Relaxed structures from a DFT study of these cases:
- a 2-atom Ag cluster on bare GaN(10-10)
- a single Ag adatom on bare GaN(10-10)
- a 3-atom Ag cluster on bare GaN(10-10)
- a 4-atom Ag cluster on bare GaN(10-10)
- a 5-atom Ag cluster on bare GaN(10-10)
- a 6-atom Ag cluster on bare GaN(10-10)

They can include metastable forms and reference structures, such as a clean host or a free molecule. Learned potentials proposed many of the starting structures, and made any amorphous part.

A slab (Ag3Ga48N48, net moment 1 μB), relaxed in r2SCAN+rVV10 with the first 48 atoms held:
99
Lattice="10.8451 0 0 -4.9375 9.0948 0 0 0 27.6" pbc="T T F"
N 8.517 0.959 2
N 0.464 2.475 2
N 3.256 3.991 2
N 6.048 5.507 2
N -2.005 7.022 2
N 0.787 8.538 2
Ga 1.319 0.9 2.248
Ga 4.111 2.416 2.248
Ga 6.903 3.932 2.248
Ga -1.15 5.448 2.248
Ga 1.642 6.964 2.248
Ga 4.434 8.479 2.248
Ga 6.825 0.746 2.797
Ga -1.228 2.262 2.797
Ga 1.564 3.778 2.797
Ga 4.356 5.293 2.797
Ga -3.697 6.809 2.797
Ga -0.904 8.325 2.797
N 3.105 0.939 2.882
N 5.898 2.455 2.882
N -2.156 3.97 2.882
N 0.637 5.486 2.882
N 3.429 7.002 2.882
N -4.624 8.518 2.882
N 7.118 0.207 4.729
N -0.935 1.723 4.729
N 1.857 3.238 4.729
N 4.649 4.754 4.729
N -3.404 6.27 4.729
N -0.612 7.786 4.729
Ga -0.011 0.02 4.779
Ga 2.781 1.536 4.779
Ga 5.573 3.052 4.779
Ga -2.48 4.567 4.779
Ga 0.312 6.083 4.779
Ga 3.105 7.599 4.779
N 1.699 0.199 5.649
Ga 8.215 1.514 5.622
N 4.491 1.715 5.649
Ga 0.162 3.03 5.622
N 7.284 3.231 5.649
Ga 2.955 4.546 5.622
N -0.77 4.747 5.649
Ga 5.747 6.062 5.622
N 2.023 6.263 5.649
Ga -2.306 7.578 5.622
N 4.815 7.778 5.649
Ga 0.486 9.093 5.622
Ga 1.402 0.755 7.507
N 8.513 0.954 7.481
Ga 4.188 2.273 7.511
N 0.47 2.475 7.481
Ga 6.973 3.798 7.498
N 3.266 3.997 7.487
Ga -1.076 5.316 7.498
N 6.051 5.51 7.474
Ga 1.72 6.822 7.511
N -2.009 7.022 7.474
Ga 4.51 8.33 7.507
N 0.776 8.533 7.487
Ga 6.804 0.765 8.349
Ga -1.238 2.28 8.338
Ga 1.56 3.806 8.349
N 3.091 0.968 8.41
N 5.894 2.48 8.407
N -2.163 3.984 8.394
Ga 4.361 5.337 8.378
N 0.617 5.503 8.408
Ga -3.717 6.848 8.38
N 3.412 7.03 8.411
Ga -0.943 8.345 8.378
N -4.644 8.553 8.386
N -0.92 1.695 10.246
N -3.399 6.262 10.194
N 7.13 0.175 10.258
Ga 2.795 1.477 10.347
Ga 5.561 3.021 10.307
N 1.876 3.211 10.258
Ga -2.48 4.569 10.254
N 4.671 4.742 10.25
Ga 0.345 6.077 10.308
Ga 3.146 7.555 10.347
N -0.613 7.761 10.251
Ga -4.913 9.05 10.306
Ga 5.337 0.128 10.884
Ga 8.151 1.627 10.876
Ga 0.104 3.145 10.877
Ga 2.895 4.689 10.883
N 1.687 0.19 11.136
N 4.496 1.715 11.145
N 7.29 3.227 11.146
N -0.77 4.738 11.147
Ga 5.722 6.15 11.132
N 2.02 6.258 11.146
Ga -2.365 7.648 11.133
N 4.829 7.782 11.136
Ag 6.751 4.542 12.921
Ag -1.584 5.903 12.92
Ag 6.94 7.19 13.328

A slab (Ag3Ga48N48, net moment 1 μB), relaxed in r2SCAN+rVV10 with the first 48 atoms held:
99
Lattice="10.8451 0 0 -4.9375 9.0948 0 0 0 27.6" pbc="T T F"
N 8.517 0.959 2
N 0.464 2.475 2
N 3.256 3.991 2
N 6.048 5.507 2
N -2.005 7.022 2
N 0.787 8.538 2
Ga 1.319 0.9 2.248
Ga 4.111 2.416 2.248
Ga 6.903 3.932 2.248
Ga -1.15 5.448 2.248
Ga 1.642 6.964 2.248
Ga 4.434 8.479 2.248
Ga 6.825 0.746 2.797
Ga -1.228 2.262 2.797
Ga 1.564 3.778 2.797
Ga 4.356 5.293 2.797
Ga -3.697 6.809 2.797
Ga -0.904 8.325 2.797
N 3.105 0.939 2.882
N 5.898 2.455 2.882
N -2.156 3.97 2.882
N 0.637 5.486 2.882
N 3.429 7.002 2.882
N -4.624 8.518 2.882
N 7.118 0.207 4.729
N -0.935 1.723 4.729
N 1.857 3.238 4.729
N 4.649 4.754 4.729
N -3.404 6.27 4.729
N -0.612 7.786 4.729
Ga -0.011 0.02 4.779
Ga 2.781 1.536 4.779
Ga 5.573 3.052 4.779
Ga -2.48 4.567 4.779
Ga 0.312 6.083 4.779
Ga 3.105 7.599 4.779
N 1.699 0.199 5.649
Ga 8.215 1.514 5.622
N 4.491 1.715 5.649
Ga 0.162 3.03 5.622
N 7.284 3.231 5.649
Ga 2.955 4.546 5.622
N -0.77 4.747 5.649
Ga 5.747 6.062 5.622
N 2.023 6.263 5.649
Ga -2.306 7.578 5.622
N 4.815 7.778 5.649
Ga 0.486 9.093 5.622
Ga 1.397 0.758 7.51
N 8.513 0.958 7.472
Ga 4.187 2.267 7.506
N 0.453 2.469 7.485
Ga 6.986 3.787 7.506
N 3.253 3.985 7.48
Ga -1.074 5.305 7.51
N 6.054 5.506 7.48
Ga 1.713 6.83 7.498
N -1.994 7.028 7.485
Ga 4.508 8.348 7.498
N 0.79 8.541 7.472
Ga 1.543 3.797 8.347
Ga 4.346 5.312 8.336
Ga -3.701 6.837 8.347
Ga 6.804 0.785 8.378
N 3.088 0.967 8.41
Ga 9.578 2.283 8.375
N 5.879 2.489 8.386
N -2.17 4 8.41
N 0.633 5.511 8.406
N 3.422 7.015 8.394
Ga -0.901 8.369 8.375
N 6.202 8.534 8.406
N 7.123 0.197 10.191
N 9.909 1.697 10.247
N 4.664 4.726 10.244
N -0.59 7.772 10.247
Ga 0.022 0.014 10.306
Ga 2.823 1.492 10.345
Ga 5.609 2.986 10.306
N 1.869 3.206 10.254
Ga 8.379 4.509 10.346
Ga 0.299 6.052 10.305
N -3.384 6.242 10.254
Ga 3.104 7.6 10.253
Ga 0.074 3.159 10.88
Ga 2.889 4.657 10.873
Ga 5.688 6.177 10.873
Ga -2.366 7.721 10.88
Ga 5.397 0.085 11.13
N 1.697 0.195 11.144
Ga 8.157 1.583 11.131
N 4.505 1.719 11.135
N 7.273 3.221 11.136
N -0.765 4.747 11.144
N 2.03 6.258 11.144
N 4.815 7.77 11.144
Ag 1.502 7.564 12.92
Ag 4.005 8.924 12.92
Ag 6.622 1.115 13.329

A slab (Ag3Ga48N48, net moment 0.5 μB), relaxed in r2SCAN+rVV10 with the first 48 atoms held:
99
Lattice="10.8451 0 0 -4.9375 9.0948 0 0 0 27.6" pbc="T T F"
N 8.517 0.959 2
N 0.464 2.475 2
N 3.256 3.991 2
N 6.048 5.507 2
N -2.005 7.022 2
N 0.787 8.538 2
Ga 1.319 0.9 2.248
Ga 4.111 2.416 2.248
Ga 6.903 3.932 2.248
Ga -1.15 5.448 2.248
Ga 1.642 6.964 2.248
Ga 4.434 8.479 2.248
Ga 6.825 0.746 2.797
Ga -1.228 2.262 2.797
Ga 1.564 3.778 2.797
Ga 4.356 5.293 2.797
Ga -3.697 6.809 2.797
Ga -0.904 8.325 2.797
N 3.105 0.939 2.882
N 5.898 2.455 2.882
N -2.156 3.97 2.882
N 0.637 5.486 2.882
N 3.429 7.002 2.882
N -4.624 8.518 2.882
N 7.118 0.207 4.729
N -0.935 1.723 4.729
N 1.857 3.238 4.729
N 4.649 4.754 4.729
N -3.404 6.27 4.729
N -0.612 7.786 4.729
Ga -0.011 0.02 4.779
Ga 2.781 1.536 4.779
Ga 5.573 3.052 4.779
Ga -2.48 4.567 4.779
Ga 0.312 6.083 4.779
Ga 3.105 7.599 4.779
N 1.699 0.199 5.649
Ga 8.215 1.514 5.622
N 4.491 1.715 5.649
Ga 0.162 3.03 5.622
N 7.284 3.231 5.649
Ga 2.955 4.546 5.622
N -0.77 4.747 5.649
Ga 5.747 6.062 5.622
N 2.023 6.263 5.649
Ga -2.306 7.578 5.622
N 4.815 7.778 5.649
Ga 0.486 9.093 5.622
Ga 1.398 0.755 7.511
N 8.518 0.957 7.484
Ga 4.186 2.272 7.507
N 0.465 2.472 7.488
Ga 6.978 3.793 7.498
N 3.255 3.989 7.477
Ga -1.07 5.307 7.506
N 6.048 5.505 7.471
Ga 1.721 6.818 7.511
N -2.002 7.022 7.476
Ga 4.511 8.337 7.503
N 0.789 8.536 7.488
Ga 4.341 5.332 8.344
Ga 7.124 6.843 8.344
Ga 6.813 0.77 8.352
N 3.092 0.965 8.414
Ga 9.603 2.285 8.351
N 5.894 2.477 8.406
Ga 1.55 3.809 8.354
N 8.673 3.985 8.406
N 0.622 5.512 8.414
N 3.417 7.038 8.416
Ga -0.924 8.354 8.355
N 6.197 8.548 8.415
N 4.649 4.725 10.193
N -3.381 6.253 10.192
N 7.136 0.193 10.271
Ga 2.793 1.501 10.347
N 9.911 1.7 10.271
Ga 5.558 3.02 10.294
N 1.868 3.212 10.26
Ga -2.445 4.563 10.293
Ga 0.335 6.055 10.347
Ga 3.133 7.562 10.338
N -0.597 7.762 10.26
Ga 5.913 9.071 10.336
Ga 5.341 0.141 10.894
Ga 8.134 1.665 10.909
Ga 0.087 3.177 10.894
Ga 2.889 4.689 10.884
Ga -2.392 7.71 10.883
Ga 5.733 6.086 11.024
N 4.492 1.723 11.147
N -0.777 4.751 11.147
N 1.692 0.195 11.15
N 7.262 3.272 11.19
N 2.03 6.266 11.15
N 4.826 7.76 11.175
Ag 6.604 4.524 12.957
Ag 5.278 6.992 13.311
Ag 6.1 5.588 15.366

A slab (Ag3Ga48N48, net moment 1 μB), relaxed in PBEsol with the first 48 atoms held:
99
Lattice="10.8451 0 0 -4.9375 9.0948 0 0 0 27.6" pbc="T T F"
N 8.517 0.959 2
N 0.464 2.475 2
N 3.256 3.991 2
N 6.048 5.507 2
N -2.005 7.022 2
N 0.787 8.538 2
Ga 1.319 0.9 2.248
Ga 4.111 2.416 2.248
Ga 6.903 3.932 2.248
Ga -1.15 5.448 2.248
Ga 1.642 6.964 2.248
Ga 4.434 8.479 2.248
Ga 6.825 0.746 2.797
Ga -1.228 2.262 2.797
Ga 1.564 3.778 2.797
Ga 4.356 5.293 2.797
Ga -3.697 6.809 2.797
Ga -0.904 8.325 2.797
N 3.105 0.939 2.882
N 5.898 2.455 2.882
N -2.156 3.97 2.882
N 0.637 5.486 2.882
N 3.429 7.002 2.882
N -4.624 8.518 2.882
N 7.118 0.207 4.729
N -0.935 1.723 4.729
N 1.857 3.238 4.729
N 4.649 4.754 4.729
N -3.404 6.27 4.729
N -0.612 7.786 4.729
Ga -0.011 0.02 4.779
Ga 2.781 1.536 4.779
Ga 5.573 3.052 4.779
Ga -2.48 4.567 4.779
Ga 0.312 6.083 4.779
Ga 3.105 7.599 4.779
N 1.699 0.199 5.649
Ga 8.215 1.514 5.622
N 4.491 1.715 5.649
Ga 0.162 3.03 5.622
N 7.284 3.231 5.649
Ga 2.955 4.546 5.622
N -0.77 4.747 5.649
Ga 5.747 6.062 5.622
N 2.023 6.263 5.649
Ga -2.306 7.578 5.622
N 4.815 7.778 5.649
Ga 0.486 9.093 5.622
Ga 1.396 0.758 7.515
N 8.512 0.959 7.475
Ga 4.187 2.267 7.51
N 0.452 2.469 7.49
Ga 6.986 3.787 7.51
N 3.252 3.986 7.484
Ga -1.073 5.305 7.515
N 6.054 5.507 7.484
Ga 1.713 6.83 7.503
N -1.993 7.03 7.49
Ga 4.508 8.347 7.503
N 0.79 8.542 7.475
Ga 4.347 5.31 8.347
Ga 6.803 0.786 8.384
N 3.088 0.968 8.419
Ga 9.577 2.282 8.385
N 5.877 2.492 8.396
Ga 1.543 3.796 8.357
N -2.171 4.001 8.419
N 0.634 5.513 8.417
Ga -3.701 6.837 8.357
N 3.422 7.014 8.406
Ga -0.9 8.37 8.385
N 6.2 8.534 8.417
N 7.122 0.199 10.197
Ga 0.024 0.016 10.319
N 9.908 1.696 10.26
Ga 5.61 2.984 10.32
N 1.87 3.204 10.266
N 4.665 4.726 10.259
Ga 0.297 6.052 10.319
N -3.383 6.24 10.266
Ga 3.103 7.602 10.267
N -0.588 7.773 10.26
Ga 2.824 1.491 10.358
Ga 8.38 4.507 10.358
Ga 0.071 3.164 10.886
Ga 2.886 4.66 10.886
Ga 5.688 6.181 10.886
Ga -2.369 7.727 10.886
Ga 5.402 0.086 11.144
Ga 8.154 1.58 11.145
N 1.695 0.2 11.166
N 4.504 1.721 11.158
N 7.272 3.223 11.158
N -0.768 4.75 11.166
N 2.024 6.263 11.172
N 4.813 7.777 11.173
Ag 1.521 7.563 12.912
Ag 3.996 8.908 12.912
Ag 6.635 1.093 13.337

A slab (Ag3Ga48N48, net moment 1 μB), relaxed in rev-vdW-DF2 with the first 48 atoms held:
99
Lattice="10.8451 0 0 -4.9375 9.0948 0 0 0 27.6" pbc="T T F"
N 8.517 0.959 2
N 0.464 2.475 2
N 3.256 3.991 2
N 6.048 5.507 2
N -2.005 7.022 2
N 0.787 8.538 2
Ga 1.319 0.9 2.248
Ga 4.111 2.416 2.248
Ga 6.903 3.932 2.248
Ga -1.15 5.448 2.248
Ga 1.642 6.964 2.248
Ga 4.434 8.479 2.248
Ga 6.825 0.746 2.797
Ga -1.228 2.262 2.797
Ga 1.564 3.778 2.797
Ga 4.356 5.293 2.797
Ga -3.697 6.809 2.797
Ga -0.904 8.325 2.797
N 3.105 0.939 2.882
N 5.898 2.455 2.882
N -2.156 3.97 2.882
N 0.637 5.486 2.882
N 3.429 7.002 2.882
N -4.624 8.518 2.882
N 7.118 0.207 4.729
N -0.935 1.723 4.729
N 1.857 3.238 4.729
N 4.649 4.754 4.729
N -3.404 6.27 4.729
N -0.612 7.786 4.729
Ga -0.011 0.02 4.779
Ga 2.781 1.536 4.779
Ga 5.573 3.052 4.779
Ga -2.48 4.567 4.779
Ga 0.312 6.083 4.779
Ga 3.105 7.599 4.779
N 1.699 0.199 5.649
Ga 8.215 1.514 5.622
N 4.491 1.715 5.649
Ga 0.162 3.03 5.622
N 7.284 3.231 5.649
Ga 2.955 4.546 5.622
N -0.77 4.747 5.649
Ga 5.747 6.062 5.622
N 2.023 6.263 5.649
Ga -2.306 7.578 5.622
N 4.815 7.778 5.649
Ga 0.486 9.093 5.622
Ga 1.399 0.755 7.533
N 8.511 0.959 7.492
Ga 4.189 2.264 7.529
N 0.452 2.47 7.504
Ga 6.988 3.783 7.529
N 3.253 3.986 7.498
Ga -1.073 5.301 7.533
N 6.054 5.507 7.498
Ga 1.714 6.826 7.521
N -1.995 7.03 7.504
Ga 4.51 8.344 7.521
N 0.79 8.543 7.492
Ga 6.808 0.778 8.425
Ga 9.582 2.278 8.419
N 5.879 2.489 8.433
Ga 1.546 3.793 8.39
Ga 4.348 5.308 8.38
Ga -3.7 6.833 8.39
N 3.42 7.017 8.442
Ga -0.899 8.364 8.419
N 3.088 0.968 8.457
N -2.17 4.001 8.457
N 0.632 5.513 8.453
N 6.201 8.536 8.453
N 7.123 0.197 10.258
N 9.905 1.694 10.307
N 1.868 3.203 10.309
N 4.666 4.723 10.3
N -3.38 6.242 10.31
Ga 3.106 7.596 10.319
N -0.585 7.774 10.307
Ga 0.025 0.01 10.369
Ga 2.825 1.488 10.411
Ga 5.613 2.98 10.369
Ga 8.382 4.504 10.41
Ga 0.301 6.047 10.369
Ga 0.075 3.153 10.975
Ga 2.896 4.645 10.972
Ga 5.696 6.165 10.973
Ga -2.362 7.718 10.975
Ga 5.403 0.081 11.224
N 1.693 0.201 11.242
Ga 8.158 1.576 11.224
N 4.502 1.725 11.231
N 7.27 3.228 11.231
N -0.768 4.753 11.242
N 2.028 6.26 11.239
N 4.814 7.772 11.239
Ag 1.497 7.54 13.036
Ag 4.028 8.915 13.037
Ag 6.624 1.113 13.467

A slab (Ag3Ga48N48, net moment 0.5 μB), relaxed in PBEsol with the first 48 atoms held:
99
Lattice="10.8451 0 0 -4.9375 9.0948 0 0 0 27.6" pbc="T T F"
N 8.517 0.959 2
N 0.464 2.475 2
N 3.256 3.991 2
N 6.048 5.507 2
N -2.005 7.022 2
N 0.787 8.538 2
Ga 1.319 0.9 2.248
Ga 4.111 2.416 2.248
Ga 6.903 3.932 2.248
Ga -1.15 5.448 2.248
Ga 1.642 6.964 2.248
Ga 4.434 8.479 2.248
Ga 6.825 0.746 2.797
Ga -1.228 2.262 2.797
Ga 1.564 3.778 2.797
Ga 4.356 5.293 2.797
Ga -3.697 6.809 2.797
Ga -0.904 8.325 2.797
N 3.105 0.939 2.882
N 5.898 2.455 2.882
N -2.156 3.97 2.882
N 0.637 5.486 2.882
N 3.429 7.002 2.882
N -4.624 8.518 2.882
N 7.118 0.207 4.729
N -0.935 1.723 4.729
N 1.857 3.238 4.729
N 4.649 4.754 4.729
N -3.404 6.27 4.729
N -0.612 7.786 4.729
Ga -0.011 0.02 4.779
Ga 2.781 1.536 4.779
Ga 5.573 3.052 4.779
Ga -2.48 4.567 4.779
Ga 0.312 6.083 4.779
Ga 3.105 7.599 4.779
N 1.699 0.199 5.649
Ga 8.215 1.514 5.622
N 4.491 1.715 5.649
Ga 0.162 3.03 5.622
N 7.284 3.231 5.649
Ga 2.955 4.546 5.622
N -0.77 4.747 5.649
Ga 5.747 6.062 5.622
N 2.023 6.263 5.649
Ga -2.306 7.578 5.622
N 4.815 7.778 5.649
Ga 0.486 9.093 5.622
Ga 1.397 0.754 7.515
N 8.518 0.956 7.488
Ga 4.186 2.271 7.511
N 0.464 2.471 7.493
Ga 6.979 3.792 7.501
N 3.254 3.988 7.481
Ga -1.07 5.306 7.51
N 6.048 5.506 7.476
Ga 1.722 6.818 7.516
N -2.001 7.022 7.481
Ga 4.512 8.336 7.507
N 0.79 8.536 7.493
Ga 7.126 6.844 8.349
Ga 6.816 0.769 8.363
N 3.091 0.966 8.425
Ga 9.603 2.282 8.363
N 5.895 2.477 8.418
Ga 1.55 3.808 8.363
N 8.672 3.985 8.418
Ga 4.34 5.331 8.35
N 0.622 5.513 8.425
N 3.418 7.041 8.432
Ga -0.922 8.353 8.363
N 6.194 8.548 8.431
N 4.647 4.722 10.203
N -3.376 6.255 10.201
N 7.14 0.195 10.289
N 9.908 1.698 10.289
Ga 5.555 3.018 10.307
N 1.869 3.211 10.272
Ga -2.441 4.565 10.305
N -0.596 7.761 10.272
Ga 2.794 1.501 10.357
Ga 0.335 6.054 10.357
Ga 3.133 7.562 10.356
Ga 5.913 9.07 10.354
Ga 5.339 0.145 10.903
Ga 8.128 1.676 10.928
Ga 0.085 3.181 10.902
Ga 2.882 4.695 10.89
Ga -2.393 7.719 10.89
Ga 5.735 6.082 11.017
N 1.689 0.202 11.176
N 4.489 1.727 11.173
N 7.253 3.287 11.223
N -0.778 4.755 11.172
N 2.025 6.273 11.176
N 4.828 7.756 11.211
Ag 6.599 4.522 12.954
Ag 5.274 6.976 13.301
Ag 6.069 5.572 15.348

A slab (Ag3Ga48N48, net moment 0.5 μB), relaxed in rev-vdW-DF2 with the first 48 atoms held:
99
Lattice="10.8451 0 0 -4.9375 9.0948 0 0 0 27.6" pbc="T T F"
N 8.517 0.959 2
N 0.464 2.475 2
N 3.256 3.991 2
N 6.048 5.507 2
N -2.005 7.022 2
N 0.787 8.538 2
Ga 1.319 0.9 2.248
Ga 4.111 2.416 2.248
Ga 6.903 3.932 2.248
Ga -1.15 5.448 2.248
Ga 1.642 6.964 2.248
Ga 4.434 8.479 2.248
Ga 6.825 0.746 2.797
Ga -1.228 2.262 2.797
Ga 1.564 3.778 2.797
Ga 4.356 5.293 2.797
Ga -3.697 6.809 2.797
Ga -0.904 8.325 2.797
N 3.105 0.939 2.882
N 5.898 2.455 2.882
N -2.156 3.97 2.882
N 0.637 5.486 2.882
N 3.429 7.002 2.882
N -4.624 8.518 2.882
N 7.118 0.207 4.729
N -0.935 1.723 4.729
N 1.857 3.238 4.729
N 4.649 4.754 4.729
N -3.404 6.27 4.729
N -0.612 7.786 4.729
Ga -0.011 0.02 4.779
Ga 2.781 1.536 4.779
Ga 5.573 3.052 4.779
Ga -2.48 4.567 4.779
Ga 0.312 6.083 4.779
Ga 3.105 7.599 4.779
N 1.699 0.199 5.649
Ga 8.215 1.514 5.622
N 4.491 1.715 5.649
Ga 0.162 3.03 5.622
N 7.284 3.231 5.649
Ga 2.955 4.546 5.622
N -0.77 4.747 5.649
Ga 5.747 6.062 5.622
N 2.023 6.263 5.649
Ga -2.306 7.578 5.622
N 4.815 7.778 5.649
Ga 0.486 9.093 5.622
Ga 1.4 0.752 7.534
N 8.518 0.957 7.503
Ga 4.187 2.268 7.529
N 0.464 2.472 7.507
Ga 6.981 3.789 7.52
N 3.254 3.989 7.496
Ga -1.067 5.303 7.529
N 6.048 5.506 7.491
Ga 1.723 6.814 7.534
N -2.002 7.023 7.496
Ga 4.514 8.333 7.526
N 0.789 8.536 7.507
Ga 6.817 0.764 8.397
Ga 9.606 2.278 8.396
Ga 1.552 3.803 8.399
Ga 4.343 5.325 8.387
Ga 7.129 6.838 8.386
Ga -0.919 8.349 8.399
N 3.091 0.966 8.464
N 5.895 2.477 8.454
N 8.673 3.985 8.453
N 0.622 5.512 8.464
N 3.417 7.039 8.467
N 6.197 8.548 8.466
N 7.138 0.193 10.333
N 9.911 1.698 10.333
N 1.868 3.21 10.319
N 4.65 4.722 10.254
N -3.379 6.252 10.253
N -0.594 7.761 10.319
Ga 2.796 1.496 10.414
Ga 5.56 3.012 10.356
Ga -2.439 4.557 10.354
Ga 0.337 6.049 10.414
Ga 3.132 7.556 10.404
Ga 5.918 9.069 10.402
Ga 5.345 0.135 10.997
Ga 8.138 1.657 11.018
Ga 0.09 3.171 10.997
Ga 2.89 4.682 10.982
Ga -2.386 7.705 10.982
Ga 5.737 6.079 11.098
N 1.69 0.2 11.253
N 4.49 1.73 11.251
N 7.257 3.281 11.288
N -0.782 4.756 11.25
N 2.027 6.271 11.253
N 4.826 7.759 11.269
Ag 6.605 4.507 13.068
Ag 5.253 7.015 13.407
Ag 6.061 5.592 15.486

A slab (Ag4Ga48N48), relaxed in r2SCAN+rVV10 with the first 48 atoms held:
100
Lattice="10.8451 0 0 -4.9375 9.0948 0 0 0 27.6" pbc="T T F"
N 8.517 0.959 2
N 0.464 2.475 2
N 3.256 3.991 2
N 6.048 5.507 2
N -2.005 7.022 2
N 0.787 8.538 2
Ga 1.319 0.9 2.248
Ga 4.111 2.416 2.248
Ga 6.903 3.932 2.248
Ga -1.15 5.448 2.248
Ga 1.642 6.964 2.248
Ga 4.434 8.479 2.248
Ga 6.825 0.746 2.797
Ga -1.228 2.262 2.797
Ga 1.564 3.778 2.797
Ga 4.356 5.293 2.797
Ga -3.697 6.809 2.797
Ga -0.904 8.325 2.797
N 3.105 0.939 2.882
N 5.898 2.455 2.882
N -2.156 3.97 2.882
N 0.637 5.486 2.882
N 3.429 7.002 2.882
N -4.624 8.518 2.882
N 7.118 0.207 4.729
N -0.935 1.723 4.729
N 1.857 3.238 4.729
N 4.649 4.754 4.729
N -3.404 6.27 4.729
N -0.612 7.786 4.729
Ga -0.011 0.02 4.779
Ga 2.781 1.536 4.779
Ga 5.573 3.052 4.779
Ga -2.48 4.567 4.779
Ga 0.312 6.083 4.779
Ga 3.105 7.599 4.779
N 1.699 0.199 5.649
Ga 8.215 1.514 5.622
N 4.491 1.715 5.649
Ga 0.162 3.03 5.622
N 7.284 3.231 5.649
Ga 2.955 4.546 5.622
N -0.77 4.747 5.649
Ga 5.747 6.062 5.622
N 2.023 6.263 5.649
Ga -2.306 7.578 5.622
N 4.815 7.778 5.649
Ga 0.486 9.093 5.622
Ga 1.387 0.768 7.497
N 8.521 0.96 7.478
Ga 4.193 2.272 7.508
N 0.452 2.472 7.47
Ga 6.979 3.781 7.509
N 3.254 3.985 7.473
Ga -1.07 5.301 7.505
N 6.043 5.502 7.484
Ga 1.721 6.829 7.505
N -2 7.022 7.479
Ga 4.503 8.342 7.505
N 0.803 8.551 7.49
Ga 1.533 3.803 8.343
Ga -3.708 6.83 8.338
Ga -0.908 8.354 8.342
Ga 6.838 0.791 8.4
N 3.084 0.951 8.397
Ga 9.591 2.295 8.39
N 5.88 2.479 8.409
N -2.172 4.003 8.389
Ga 4.331 5.311 8.354
N 0.626 5.52 8.395
N 3.418 7.026 8.42
N -4.633 8.534 8.402
N 9.912 1.714 10.219
N 1.865 3.21 10.187
N -3.385 6.247 10.243
Ga 10.824 0.015 10.269
N 7.153 0.202 10.281
Ga 2.815 1.526 10.288
Ga 5.616 3.004 10.344
Ga 8.389 4.501 10.309
N 4.647 4.711 10.255
Ga 0.322 6.038 10.312
Ga 3.089 7.564 10.327
N -0.596 7.768 10.252
Ga 5.368 0.148 10.884
Ga 2.859 4.647 10.907
Ga 5.686 6.149 10.87
Ga -2.37 7.701 10.878
Ga 0.113 3.115 11.039
N 4.481 1.711 11.139
N 7.286 3.244 11.133
N -0.778 4.756 11.116
N 4.828 7.744 11.136
N 1.69 0.201 11.159
Ga 8.199 1.614 11.243
N 2.012 6.245 11.166
Ag 1.084 1.449 12.928
Ag 4.312 9.006 12.926
Ag 0.862 4.108 13.342
Ag 9.452 2.468 13.48

A slab (Ag4Ga48N48), relaxed in r2SCAN+rVV10 with the first 48 atoms held:
100
Lattice="10.8451 0 0 -4.9375 9.0948 0 0 0 27.6" pbc="T T F"
N 8.517 0.959 2
N 0.464 2.475 2
N 3.256 3.991 2
N 6.048 5.507 2
N -2.005 7.022 2
N 0.787 8.538 2
Ga 1.319 0.9 2.248
Ga 4.111 2.416 2.248
Ga 6.903 3.932 2.248
Ga -1.15 5.448 2.248
Ga 1.642 6.964 2.248
Ga 4.434 8.479 2.248
Ga 6.825 0.746 2.797
Ga -1.228 2.262 2.797
Ga 1.564 3.778 2.797
Ga 4.356 5.293 2.797
Ga -3.697 6.809 2.797
Ga -0.904 8.325 2.797
N 3.105 0.939 2.882
N 5.898 2.455 2.882
N -2.156 3.97 2.882
N 0.637 5.486 2.882
N 3.429 7.002 2.882
N -4.624 8.518 2.882
N 7.118 0.207 4.729
N -0.935 1.723 4.729
N 1.857 3.238 4.729
N 4.649 4.754 4.729
N -3.404 6.27 4.729
N -0.612 7.786 4.729
Ga -0.011 0.02 4.779
Ga 2.781 1.536 4.779
Ga 5.573 3.052 4.779
Ga -2.48 4.567 4.779
Ga 0.312 6.083 4.779
Ga 3.105 7.599 4.779
N 1.699 0.199 5.649
Ga 8.215 1.514 5.622
N 4.491 1.715 5.649
Ga 0.162 3.03 5.622
N 7.284 3.231 5.649
Ga 2.955 4.546 5.622
N -0.77 4.747 5.649
Ga 5.747 6.062 5.622
N 2.023 6.263 5.649
Ga -2.306 7.578 5.622
N 4.815 7.778 5.649
Ga 0.486 9.093 5.622
Ga 1.397 0.768 7.505
N 8.525 0.967 7.469
Ga 4.181 2.277 7.506
N 0.461 2.473 7.479
Ga 6.982 3.785 7.505
N 3.237 3.984 7.491
Ga -1.065 5.302 7.51
N 6.046 5.502 7.48
Ga 1.718 6.816 7.508
N -1.998 7.024 7.484
Ga 4.507 8.35 7.497
N 0.792 8.537 7.473
Ga 6.82 0.786 8.343
Ga 4.334 5.312 8.342
Ga -3.708 6.83 8.338
N 3.091 0.961 8.42
Ga -1.242 2.302 8.389
N 5.875 2.482 8.396
Ga 1.52 3.792 8.4
N 8.671 4.003 8.39
N 0.625 5.514 8.409
N 3.43 7.026 8.397
Ga -0.906 8.356 8.353
N -4.633 8.534 8.402
N 7.137 0.185 10.187
N -0.929 1.716 10.217
N 7.45 6.243 10.243
Ga -0.001 0.026 10.267
Ga 2.819 1.531 10.328
Ga 5.607 3.019 10.314
N 1.842 3.207 10.281
Ga -2.437 4.512 10.31
N 4.655 4.732 10.252
Ga 0.328 6.023 10.344
Ga 3.094 7.566 10.287
N -0.577 7.764 10.255
Ga 5.389 0.133 10.905
Ga 2.859 4.676 10.884
Ga 5.678 6.183 10.878
Ga -2.348 7.677 10.871
Ga 8.171 1.603 11.035
N 1.719 0.172 11.137
N 7.281 3.244 11.12
N -0.782 4.752 11.133
N 2.032 6.271 11.14
N 4.512 1.715 11.167
Ga 0.088 3.099 11.24
N 4.818 7.788 11.159
Ag 0.927 1.284 12.926
Ag 4.105 8.977 12.927
Ag 6.922 1.503 13.346
Ag -1.326 2.519 13.47
